Relaxed structures: Pnma Ni2Si(100) on P-4m2 AlGaAs2(001) [zincblende (100)]

5 cells of Ni2Si(100) on 8 of AlGaAs2(001), with [011] along [010]; the film is strained by +2.2% and −3.4% in the plane and +1.6% along its normal. The learned potential PET-MAD placed the film on the substrate, for up to three pairs of terminations. DFT then relaxed up to 6 Å on each side of the interface, with the rest of the substrate held and the rest of the film rigid, and the same atoms of each slab alone.

The interface (32 Al, 64 As, 32 Ga, 100 Ni and 50 Si atoms), relaxed in r2SCAN+rVV10:
278
Lattice="0 7.9918 0 -15.9836 0 0 0 0 48" pbc="T T F"
Ga -7.992 0 7.222
Ga 0 0 7.222
Ga -11.988 3.996 7.222
Ga -3.996 3.996 7.222
As -11.988 1.713 7.274
As -3.996 1.713 7.274
As -7.994 2.283 7.27
As -0.003 2.283 7.27
As -7.992 5.709 7.274
As 0 5.709 7.274
As -11.99 6.279 7.27
As -3.999 6.279 7.27
Al -13.987 1.995 8.765
Al -9.991 1.995 8.767
Al -5.995 1.995 8.765
Al -1.999 1.995 8.767
Al -13.987 5.99 8.767
Al -9.991 5.991 8.765
Al -5.995 5.99 8.767
Al -1.999 5.991 8.765
As -13.98 3.992 10.203
As -9.995 3.994 10.203
As -5.988 3.992 10.203
As -2.003 3.994 10.203
As -13.991 7.989 10.203
As -9.984 7.988 10.203
As -5.999 7.989 10.203
As -1.992 7.988 10.203
Ga -11.988 0 11.616
Ga -7.992 0 11.616
Ga -3.996 0 11.616
Ga 0 0 11.616
Ga -11.988 3.996 11.616
Ga -7.992 3.996 11.616
Ga -3.996 3.996 11.616
Ga 0 3.996 11.616
As -11.988 1.998 13.037
As -7.992 1.998 13.037
As -3.996 1.998 13.037
As 0 1.998 13.037
As -11.988 5.994 13.037
As -7.992 5.994 13.037
As -3.996 5.994 13.037
As 0 5.994 13.037
Al -13.986 1.998 14.452
Al -9.99 1.998 14.452
Al -5.994 1.998 14.452
Al -1.998 1.998 14.452
Al -13.986 5.994 14.452
Al -9.99 5.994 14.452
Al -5.994 5.994 14.452
Al -1.998 5.994 14.452
As -13.986 0 15.867
As -9.99 0 15.867
As -5.994 0 15.867
As -1.998 0 15.867
As -13.986 3.996 15.867
As -9.99 3.996 15.867
As -5.994 3.996 15.867
As -1.998 3.996 15.867
Ga -11.988 0 17.288
Ga -7.992 0 17.288
Ga -3.996 0 17.288
Ga 0 0 17.288
Ga -11.988 3.996 17.288
Ga -7.992 3.996 17.288
Ga -3.996 3.996 17.288
Ga 0 3.996 17.288
As -11.988 1.998 18.709
As -7.992 1.998 18.709
As -3.996 1.998 18.709
As 0 1.998 18.709
As -11.988 5.994 18.709
As -7.992 5.994 18.709
As -3.996 5.994 18.709
As 0 5.994 18.709
Al -13.986 1.998 20.124
Al -9.99 1.998 20.124
Al -5.994 1.998 20.124
Al -1.998 1.998 20.124
Al -13.986 5.994 20.124
Al -9.99 5.994 20.124
Al -5.994 5.994 20.124
Al -1.998 5.994 20.124
As -13.986 0 21.539
As -9.99 0 21.539
As -5.994 0 21.539
As -1.998 0 21.539
As -13.986 3.996 21.539
As -9.99 3.996 21.539
As -5.994 3.996 21.539
As -1.998 3.996 21.539
Ga -11.982 0.04 22.949
Ga -8.001 3.997 22.946
Ga -4.005 3.995 22.944
Ga -15.973 4.067 22.906
Ga -7.998 0.003 22.994
Ga -0.008 0.019 22.978
Ga -11.994 4.053 22.958
Ga -3.99 7.972 22.966
As -12.015 2.052 24.346
As -0.042 2.107 24.295
As -8.047 2.04 24.408
As -4.035 2.003 24.355
As -15.937 5.987 24.404
As -8.014 5.957 24.407
As -3.974 5.96 24.4
As -11.966 6.059 24.392
Al -14.05 2.129 25.704
Al -2.018 2.117 25.732
Al -10.073 2.084 25.828
Al -6.023 2.072 25.791
Al -5.993 5.927 25.794
Al -1.96 5.888 25.823
Al -10.005 5.979 25.869
Al -13.93 6.168 25.854
As -1.728 0.038 26.914
As -6.21 7.988 27.112
As -9.844 0.058 27.203
As -14.47 0.228 27.175
As -13.819 4.106 27.189
As -5.787 4.006 27.293
As -2.085 3.933 27.418
As -10.212 3.999 27.375
Ga -12.18 0.264 27.819
Ga -3.947 0.238 27.852
Ga -8.066 3.67 28.445
Ga -15.795 4.364 28.587
Ni -3.995 4.266 28.906
Ni -1.913 0.119 29.209
Ni -13.86 1.17 29.413
Si -12.944 3.321 29.395
Ni -1.282 2.753 29.523
Ni -10.617 7.644 29.473
Si -6.483 7.958 29.535
Si -9.492 1.662 29.619
Si -3.216 6.31 29.634
Si -3.384 2.222 29.724
Ni -7.418 5.884 29.66
Ni -10.672 3.691 29.774
Si -0.446 6.358 29.85
Si -6.114 4.087 29.984
Si -9.562 5.757 30.045
Si -0.025 1.024 30.1
Ni -7.327 2.03 30.125
Ni -13.933 5.341 30.128
Ni -4.316 0.296 30.236
Si -12.771 7.377 30.193
Ni -14.979 3.068 30.65
Ni -11.701 1.548 30.663
Ni -5.279 6.084 30.738
Ni -2.255 4.628 30.788
Ni -8.513 7.826 30.765
Ni -8.341 4.143 31.134
Ni -11.526 5.815 31.121
Ni -5.042 2.62 31.238
Ni -14.8 7.456 31.197
Ni -2.034 1.141 31.334
Ni -12.694 3.629 31.685
Ni -6.247 0.391 31.843
Ni -15.903 5.232 31.809
Si -13.687 1.559 31.91
Ni -9.465 1.974 31.868
Si -0.913 3.164 31.94
Ni -3.075 6.821 31.888
Si -10.521 7.913 31.924
Si -7.283 6.302 31.986
Si -4.081 4.735 32.111
Si -10.51 3.925 32.167
Si -7.299 2.311 32.401
Si -13.705 5.537 32.363
Si -0.912 7.172 32.395
Si -4.105 0.754 32.495
Ni -15.844 1.246 32.597
Ni -6.27 4.371 32.593
Ni -9.457 5.973 32.571
Ni -12.662 7.615 32.605
Ni -3.065 2.846 32.697
Ni -8.326 0.233 33.234
Ni -11.556 1.914 33.192
Ni -14.721 3.484 33.183
Ni -5.179 6.634 33.233
Ni -1.941 5.082 33.251
Ni -8.664 3.699 33.644
Ni -11.803 5.248 33.626
Ni -2.212 0.514 33.721
Ni -5.441 2.129 33.704
Ni -15.009 6.902 33.68
Ni -13.875 1.184 34.233
Ni -10.685 7.562 34.228
Ni -1.072 2.786 34.251
Ni -4.294 4.379 34.33
Ni -7.493 5.952 34.26
Si -6.46 0.035 34.5
Si -9.661 1.639 34.473
Si -12.852 3.24 34.494
Si -0.05 4.84 34.485
Si -3.262 6.443 34.493
Si -0.062 0.846 34.878
Si -3.259 2.444 34.878
Si -6.456 4.043 34.878
Si -9.652 5.641 34.878
Si -12.849 7.239 34.878
Ni -4.288 0.381 35.105
Ni -7.485 1.979 35.105
Ni -10.682 3.578 35.105
Ni -13.879 5.176 35.105
Ni -1.092 6.774 35.105
Ni -11.812 1.3 35.706
Ni -15.009 2.898 35.706
Ni -2.222 4.497 35.706
Ni -5.418 6.095 35.706
Ni -8.615 7.693 35.706
Ni -1.96 1.046 36.131
Ni -5.156 2.644 36.131
Ni -8.353 4.243 36.131
Ni -11.55 5.841 36.131
Ni -14.746 7.44 36.131
Ni -6.287 0.374 36.725
Ni -9.483 1.972 36.725
Ni -12.68 3.57 36.725
Ni -15.877 5.169 36.725
Ni -3.09 6.767 36.725
Si -13.706 1.514 37.005
Si -0.919 3.113 37.005
Si -4.116 4.711 37.005
Si -7.313 6.31 37.005
Si -10.509 7.908 37.005
Si -4.139 0.674 37.391
Si -7.335 2.272 37.391
Si -10.532 3.87 37.391
Si -13.729 5.469 37.391
Si -0.942 7.067 37.391
Ni -15.88 1.167 37.601
Ni -3.093 2.766 37.601
Ni -6.29 4.364 37.601
Ni -9.486 5.963 37.601
Ni -12.683 7.561 37.601
Ni -8.353 0.237 38.165
Ni -11.55 1.835 38.165
Ni -14.746 3.433 38.165
Ni -1.959 5.032 38.165
Ni -5.156 6.63 38.165
Ni -2.192 0.571 38.527
Ni -5.389 2.169 38.527
Ni -8.586 3.767 38.527
Ni -11.783 5.366 38.527
Ni -14.979 6.964 38.527
Ni -13.894 1.141 39.251
Ni -1.107 2.739 39.251
Ni -4.304 4.337 39.251
Ni -7.501 5.936 39.251
Ni -10.697 7.534 39.251
Ni -4.303 0.345 39.798
Ni -7.5 1.944 39.798
Ni -10.697 3.542 39.798
Ni -13.893 5.141 39.798
Ni -1.107 6.739 39.798
Si -9.681 1.576 39.871
Si -12.878 3.174 39.871
Si -0.091 4.773 39.871
Si -3.288 6.371 39.871
Si -6.485 7.969 39.871
Si -0.056 0.846 39.966
Si -3.253 2.445 39.966
Si -6.45 4.043 39.966
Si -9.646 5.641 39.966
Si -12.843 7.24 39.966
Ni -11.825 1.28 40.547
Ni -15.021 2.879 40.547
Ni -2.235 4.477 40.547
Ni -5.431 6.076 40.547
Ni -8.628 7.674 40.547
Ni -2.103 0.749 40.867
Ni -5.3 2.347 40.867
Ni -8.497 3.945 40.867
Ni -11.694 5.544 40.867
Ni -14.89 7.142 40.867

The strained slab of Pnma Ni2Si(100) alone (100 Ni and 50 Si atoms), relaxed in r2SCAN+rVV10:
150
Lattice="0 7.9918 0 -15.9836 0 0 0 0 25.6" pbc="T T F"
Si -6.431 0.262 7.162
Ni -13.864 1.383 7.172
Si -9.627 1.861 7.162
Ni -1.077 2.981 7.172
Si -12.824 3.459 7.162
Ni -4.273 4.579 7.172
Si -0.037 5.057 7.162
Ni -7.47 6.178 7.172
Si -3.234 6.655 7.162
Ni -10.667 7.776 7.172
Si -0.029 1.078 7.614
Si -3.226 2.676 7.614
Si -6.423 4.274 7.614
Si -9.62 5.873 7.614
Si -12.816 7.471 7.614
Ni -4.258 0.607 7.711
Ni -7.455 2.206 7.711
Ni -10.652 3.804 7.711
Ni -13.849 5.403 7.711
Ni -1.062 7.001 7.711
Ni -8.541 0.043 8.258
Ni -11.738 1.641 8.258
Ni -14.935 3.24 8.258
Ni -2.148 4.838 8.258
Ni -5.345 6.436 8.258
Ni -1.996 1.139 8.747
Ni -5.193 2.737 8.746
Ni -8.39 4.335 8.746
Ni -11.587 5.934 8.746
Ni -14.784 7.532 8.747
Si -10.535 0.044 9.514
Ni -6.303 0.521 9.465
Si -13.732 1.643 9.515
Ni -9.5 2.119 9.465
Si -0.945 3.241 9.515
Ni -12.697 3.718 9.465
Si -4.141 4.84 9.515
Ni -15.894 5.316 9.465
Si -7.338 6.438 9.515
Ni -3.107 6.915 9.465
Si -4.136 0.858 9.972
Si -7.333 2.456 9.972
Si -10.53 4.055 9.972
Si -13.726 5.653 9.972
Si -0.939 7.251 9.972
Ni -15.891 1.323 10.166
Ni -3.104 2.921 10.166
Ni -6.301 4.52 10.165
Ni -9.497 6.118 10.165
Ni -12.694 7.716 10.166
Ni -8.389 0.353 10.792
Ni -11.586 1.951 10.792
Ni -14.782 3.55 10.792
Ni -1.996 5.148 10.792
Ni -5.192 6.746 10.792
Ni -2.259 0.617 11.259
Ni -5.455 2.215 11.259
Ni -8.652 3.814 11.259
Ni -11.849 5.412 11.259
Ni -15.046 7.01 11.259
Ni -13.909 1.292 11.815
Ni -1.122 2.891 11.815
Ni -4.319 4.489 11.815
Ni -7.516 6.088 11.815
Ni -10.712 7.686 11.815
Si -6.485 0.159 12.049
Si -9.682 1.757 12.049
Si -12.879 3.356 12.049
Si -0.092 4.954 12.049
Si -3.288 6.553 12.049
Si -0.09 0.966 12.445
Si -3.287 2.565 12.445
Si -6.483 4.163 12.445
Si -9.68 5.761 12.445
Si -12.877 7.36 12.445
Ni -4.316 0.501 12.672
Ni -7.513 2.1 12.672
Ni -10.71 3.698 12.672
Ni -13.906 5.296 12.672
Ni -1.119 6.895 12.672
Ni -11.839 1.42 13.273
Ni -15.036 3.019 13.273
Ni -2.249 4.617 13.273
Ni -5.446 6.215 13.273
Ni -8.643 7.814 13.273
Ni -1.987 1.167 13.698
Ni -5.184 2.765 13.698
Ni -8.381 4.363 13.698
Ni -11.577 5.962 13.698
Ni -14.774 7.56 13.698
Ni -6.314 0.494 14.292
Ni -9.511 2.092 14.292
Ni -12.708 3.691 14.292
Ni -15.904 5.289 14.292
Ni -3.118 6.888 14.292
Si -10.537 0.036 14.572
Si -13.734 1.635 14.572
Si -0.947 3.233 14.572
Si -4.144 4.832 14.572
Si -7.34 6.43 14.572
Si -4.166 0.794 14.958
Si -7.363 2.393 14.958
Si -10.56 3.991 14.958
Si -13.757 5.589 14.958
Si -0.97 7.188 14.958
Ni -15.907 1.288 15.168
Ni -3.12 2.886 15.168
Ni -6.317 4.485 15.168
Ni -9.514 6.083 15.168
Ni -12.711 7.681 15.168
Ni -8.38 0.357 15.732
Ni -11.577 1.956 15.732
Ni -14.774 3.554 15.732
Ni -1.987 5.152 15.732
Ni -5.184 6.75 15.732
Ni -2.22 0.691 16.094
Ni -5.417 2.289 16.094
Ni -8.614 3.888 16.094
Ni -11.81 5.486 16.094
Ni -15.007 7.084 16.094
Ni -13.922 1.261 16.818
Ni -1.135 2.86 16.818
Ni -4.332 4.458 16.818
Ni -7.528 6.056 16.818
Ni -10.725 7.655 16.818
Si -6.512 0.098 17.438
Ni -4.331 0.466 17.366
Si -9.709 1.696 17.438
Ni -7.528 2.064 17.366
Si -12.906 3.295 17.438
Ni -10.725 3.663 17.366
Si -0.119 4.893 17.438
Ni -13.921 5.261 17.366
Si -3.316 6.492 17.438
Ni -1.134 6.859 17.366
Si -0.084 0.967 17.534
Si -3.281 2.565 17.534
Si -6.477 4.164 17.534
Si -9.674 5.762 17.534
Si -12.871 7.36 17.534
Ni -11.852 1.401 18.114
Ni -15.049 2.999 18.114
Ni -2.262 4.598 18.114
Ni -5.459 6.196 18.114
Ni -8.656 7.794 18.114
Ni -2.131 0.869 18.434
Ni -5.328 2.467 18.434
Ni -8.525 4.066 18.434
Ni -11.721 5.664 18.434
Ni -14.918 7.262 18.434
